Relaxed crystal structures

Ag2NbO3 (P4/mmm), relaxed in r2SCAN:
{"group": "P4/mmm", "cell": {"a": 3.717, "c": 13.663}, "sites": [["Ag", "1a", 0, 0, 0], ["Ag", "1d", 0.5, 0.5, 0.5], ["Ag", "2g", 0, 0, 0.4025], ["Nb", "2h", 0.5, 0.5, 0.1751], ["O", "2h", 0.5, 0.5, 0.3056], ["O", "4i", 0, 0.5, 0.1307]]}

Ag2NbO3 (P-3), relaxed in r2SCAN:
{"group": "P-3", "cell": {"a": 5.327, "c": 14.294}, "sites": [["Ag", "2d", "1/3", "2/3", 0.0307], ["Nb", "2c", 0, 0, 0.176], ["Nb", "2d", "2/3", "1/3", 0.2057], ["O", "6g", 0.9362, 0.6579, 0.1123], ["O", "6g", 0.7302, 0.675, 0.2692], ["Ag", "6g", 0.6628, 0.6711, 0.4246]]}

Ag2NbO3 (C2/m), relaxed in r2SCAN:
{"group": "C2/m", "cell": {"a": 9.713, "b": 8.423, "c": 9.16, "beta": 104.79}, "sites": [["Nb", "4g", 0, 0.2012, 0], ["Nb", "4i", 0.2836, 0, 0.165], ["O", "4i", 0.8855, 0, 0.0505], ["O", "8j", 0.1439, 0.1657, 0.1963], ["O", "4i", 0.403, 0, 0.3538], ["O", "8j", 0.8868, 0.3377, 0.0799], ["Ag", "8j", 0.1199, 0.1631, 0.439], ["Ag", "4i", 0.8589, 0, 0.282], ["Ag", "4i", 0.6356, 0, 0.4023]]}

Ag2NbO3 (P31m), relaxed in r2SCAN:
{"group": "P31m", "cell": {"a": 5.45, "c": 6.999}, "sites": [["Ag", "1a", 0, 0, 0], ["Ag", "3c", 0.4944, 0, 0.1484], ["Nb", "2b", "1/3", "2/3", 0.6404], ["O", "3c", 0.4331, 0, 0.4756], ["O", "3c", 0.5851, 0, 0.8065]]}

Ag2NbO3 (P-3), relaxed in r2SCAN:
{"group": "P-3", "cell": {"a": 5.322, "c": 35.266}, "sites": [["Nb", "2d", "1/3", "2/3", 0.0075], ["O", "6g", 0.3943, 0.0114, 0.0317], ["Ag", "2c", 0, 0, 0.0661], ["Ag", "2d", "2/3", "1/3", 0.0891], ["Nb", "2d", "1/3", "2/3", 0.1476], ["Nb", "2c", 0, 0, 0.1628], ["O", "6g", 0.2724, 0.3218, 0.1235], ["O", "6g", 0.0616, 0.345, 0.1869], ["Ag", "2d", "2/3", "1/3", 0.2207], ["Ag", "2d", "1/3", "2/3", 0.2446], ["Nb", "2c", 0, 0, 0.3043], ["Nb", "2d", "2/3", "1/3", 0.3162], ["O", "6g", 0.9366, 0.6582, 0.2783], ["O", "6g", 0.7316, 0.6749, 0.3421], ["Ag", "6g", 0.6639, 0.675, 0.4053], ["Ag", "6g", 0.3349, 0.3338, 0.4678]]}

Ag2NbO3 (C2/m), relaxed in r2SCAN:
{"group": "C2/m", "cell": {"a": 9.602, "b": 8.528, "c": 9.501, "beta": 108.9}, "sites": [["Nb", "4g", 0, 0.2011, 0], ["Nb", "4i", 0.8081, 0, 0.1651], ["O", "4i", 0.1442, 0, 0.0464], ["O", "8j", 0.9626, 0.1662, 0.1906], ["O", "4i", 0.8239, 0, 0.3626], ["O", "8j", 0.1555, 0.339, 0.0875], ["Ag", "8j", 0.1189, 0.1773, 0.4275], ["Ag", "4i", 0.2941, 0, 0.2761], ["Ag", "4i", 0.6021, 0, 0.4269]]}

Ag2NbO3 (P-3), relaxed in r2SCAN:
{"group": "P-3", "cell": {"a": 5.337, "c": 14.016}, "sites": [["Ag", "2d", "1/3", "2/3", 0.0311], ["Nb", "2c", 0, 0, 0.1794], ["Nb", "2d", "2/3", "1/3", 0.2098], ["O", "6g", 0.9357, 0.6578, 0.1144], ["O", "6g", 0.7437, 0.6759, 0.2768], ["Ag", "6g", 0.3242, 0.339, 0.4237]]}

Ag2NbO3 (R-3), relaxed in r2SCAN:
{"group": "R-3", "cell": {"a": 5.329, "c": 42.871}, "sites": [["Ag", "6c", "1/3", "2/3", 0.0102], ["Nb", "6c", 0, 0, 0.0586], ["Nb", "6c", "2/3", "1/3", 0.0686], ["O", "18f", 0.9359, 0.6578, 0.0374], ["O", "18f", 0.731, 0.6752, 0.0898], ["Ag", "18f", 0.6659, 0.6763, 0.1415]]}

Ag2NbO3 (P-1), relaxed in r2SCAN:
{"group": "P-1", "cell": {"a": 5.319, "b": 5.345, "c": 14.412, "alpha": 82.74, "beta": 93.37, "gamma": 120.17}, "sites": [["Ag", "2i", 0.6657, 0.8435, -0.0305], ["O", "2i", 0.9368, 1.1205, 0.1123], ["O", "2i", 0.3427, 0.7397, 0.1121], ["O", "2i", 0.721, 0.5251, 0.1125], ["Nb", "2i", -0.0014, 0.4394, 0.176], ["Nb", "2i", 0.6661, 0.7633, 0.2058], ["O", "2i", 0.7281, 0.0823, 0.2694], ["O", "2i", 0.3229, 0.4646, 0.2696], ["O", "2i", 0.9439, 0.6782, 0.2689], ["Ag", "2i", 0.6672, 0.034, 0.4242], ["Ag", "2i", 0.3261, 0.3494, 0.4264], ["Ag", "2i", 0.0113, 0.6939, 0.4234]]}

Ag2NbO3 (Pmma), relaxed in r2SCAN:
{"group": "Pmma", "cell": {"a": 3.907, "b": 3.898, "c": 11.447}, "sites": [["Nb", "2e", 0.25, 0, 0.1172], ["O", "2e", 0.25, 0, 0.9236], ["O", "2f", 0.25, 0.5, 0.1155], ["O", "2e", 0.25, 0, 0.2826], ["Ag", "2f", 0.25, 0.5, 0.4041], ["Ag", "2e", 0.25, 0, 0.5914]]}

Ag2NbO3 (Pma2), relaxed in r2SCAN:
{"group": "Pma2", "cell": {"a": 3.887, "b": 11.37, "c": 3.983}, "sites": [["Ag", "2c", 0.25, 0.0914, 0], ["Ag", "2c", 0.25, 0.9045, 0.4973], ["Nb", "2c", 0.25, 0.6176, 0.0357], ["O", "2c", 0.25, 0.4243, 0.9903], ["O", "2c", 0.25, 0.6173, 0.4885], ["O", "2c", 0.25, 0.7832, 0.9822]]}

Ag2NbO3 (R-3), relaxed in r2SCAN+rVV10:
{"group": "R-3", "cell": {"a": 5.301, "c": 42.617}, "sites": [["Ag", "6c", "1/3", "2/3", 0.0102], ["Nb", "6c", 0, 0, 0.0584], ["Nb", "6c", "2/3", "1/3", 0.0686], ["O", "18f", 0.9367, 0.6567, 0.0371], ["O", "18f", 0.7264, 0.6761, 0.0896], ["Ag", "18f", 0.6654, 0.6756, 0.1415]]}

Ag2NbO3 (Pma2), relaxed in r2SCAN+rVV10:
{"group": "Pma2", "cell": {"a": 3.875, "b": 11.321, "c": 3.964}, "sites": [["Ag", "2c", 0.25, 0.0913, 0], ["Ag", "2c", 0.25, 0.9047, 0.4981], ["Nb", "2c", 0.25, 0.6179, 0.0383], ["O", "2c", 0.25, 0.424, 0.9942], ["O", "2c", 0.25, 0.6175, 0.4947], ["O", "2c", 0.25, 0.7841, 0.9868]]}

Ag2NbO3 (P21/c), relaxed in r2SCAN:
{"group": "P2_1/c", "cell": {"a": 10.81, "b": 5.836, "c": 5.461, "beta": 99.04}, "sites": [["Ag", "4e", 0.0614, 0.1607, 0.3694], ["Ag", "4e", 0.1424, 0.6027, 0.5018], ["Nb", "4e", 0.379, 0.0927, 0.6045], ["O", "4e", 0.2504, 0.5754, 0.94], ["O", "4e", 0.308, 0.1276, 0.9045], ["O", "4e", 0.494, 0.1414, 0.324]]}

Ag2NbO3 (P21/c), relaxed in r2SCAN+rVV10:
{"group": "P2_1/c", "cell": {"a": 11.754, "b": 4.909, "c": 5.585, "beta": 102.59}, "sites": [["Ag", "4e", 0.0489, 0.1577, 0.3391], ["Ag", "4e", 0.1588, 0.6402, 0.5212], ["Nb", "4e", 0.379, 0.022, 0.6193], ["O", "4e", 0.2414, 0.1922, 0.503], ["O", "4e", 0.3306, 0.7277, 0.3365], ["O", "4e", 0.4581, 0.2025, 0.3485]]}

Ag2NbO3 (P21/c), relaxed in r2SCAN+rVV10:
{"group": "P2_1/c", "cell": {"a": 10.799, "b": 5.806, "c": 5.393, "beta": 98.9}, "sites": [["Ag", "4e", 0.065, 0.1579, 0.3761], ["Ag", "4e", 0.1388, 0.6045, 0.4964], ["Nb", "4e", 0.3784, 0.0898, 0.604], ["O", "4e", 0.2516, 0.5801, 0.9335], ["O", "4e", 0.3057, 0.1274, 0.9048], ["O", "4e", 0.494, 0.1441, 0.3229]]}
